Relaxed structures: P63mc BeO(10-10) on Fm-3m PbS(100)

3 cells of BeO(10-10) on 2 of PbS(100), with [0001] along [011]; the film is strained by +4.2% and −3.7% in the plane and −0.4% along its normal. The learned potential PET-MAD placed the film on the substrate, for up to three pairs of terminations. DFT then relaxed up to 6 Å on each side of the interface, with the rest of the substrate held and the rest of the film rigid, and the same atoms of each slab alone.

The strained slab of P63mc BeO(10-10) alone (42 Be and 42 O atoms), relaxed in r2SCAN+rVV10:
84
Lattice="4.2033 0 0 0 8.4066 0 0 0 28" pbc="T T F"
O 0.274 1.323 6.712
O 0.274 4.125 6.712
O 0.274 6.928 6.712
Be 1.752 1.323 6.922
Be 1.752 4.125 6.922
Be 1.752 6.928 6.922
Be 3.987 2.724 7.325
Be 3.988 5.526 7.325
Be 3.987 8.329 7.325
O 2.36 2.724 7.391
O 2.36 5.527 7.391
O 2.36 8.329 7.391
O 0.259 2.724 9.002
Be 1.863 2.724 9.016
O 0.26 5.526 9.002
Be 1.863 5.526 9.016
O 0.26 8.328 9.002
Be 1.863 8.329 9.016
O 2.361 1.323 9.726
Be 3.986 1.322 9.732
O 2.361 4.125 9.726
Be 3.985 4.125 9.732
O 2.361 6.928 9.726
Be 3.985 6.927 9.732
O 0.257 1.321 11.312
Be 1.871 1.324 11.294
O 0.257 4.123 11.312
Be 1.871 4.127 11.294
O 0.257 6.926 11.312
Be 1.871 6.929 11.294
O 2.36 2.723 12.049
O 2.36 5.525 12.049
O 2.36 8.327 12.049
Be 3.973 2.725 12.065
Be 3.973 5.528 12.065
Be 3.973 8.33 12.065
O 0.257 2.722 13.631
Be 1.871 2.725 13.614
O 0.257 5.524 13.631
Be 1.871 5.528 13.614
O 0.257 8.327 13.631
Be 1.871 8.33 13.614
O 2.36 1.322 14.368
Be 3.973 1.324 14.385
O 2.36 4.124 14.368
Be 3.973 4.127 14.385
O 2.36 6.926 14.368
Be 3.973 6.929 14.385
Be 1.871 1.324 15.934
Be 1.871 4.127 15.934
Be 1.871 6.929 15.934
O 0.257 1.321 15.951
O 0.257 4.123 15.951
O 0.257 6.926 15.951
O 2.36 2.723 16.688
Be 3.973 2.725 16.705
O 2.36 5.525 16.688
Be 3.973 5.528 16.705
O 2.36 8.327 16.688
Be 3.973 8.33 16.705
O 0.262 2.724 18.27
Be 1.883 2.724 18.261
O 0.262 5.526 18.27
Be 1.883 5.526 18.261
O 0.262 8.328 18.27
Be 1.883 8.328 18.261
O 2.364 1.323 18.992
Be 3.966 1.323 18.975
O 2.364 4.125 18.992
Be 3.966 4.125 18.975
O 2.364 6.927 18.992
Be 3.966 6.928 18.975
O 0.262 1.323 20.597
O 0.262 4.125 20.597
O 0.262 6.928 20.597
Be 1.889 1.324 20.656
Be 1.889 4.126 20.656
Be 1.889 6.928 20.656
Be 3.858 2.725 21.06
Be 3.858 5.527 21.06
Be 3.858 8.329 21.06
O 2.377 2.725 21.278
O 2.377 5.527 21.278
O 2.377 8.329 21.278
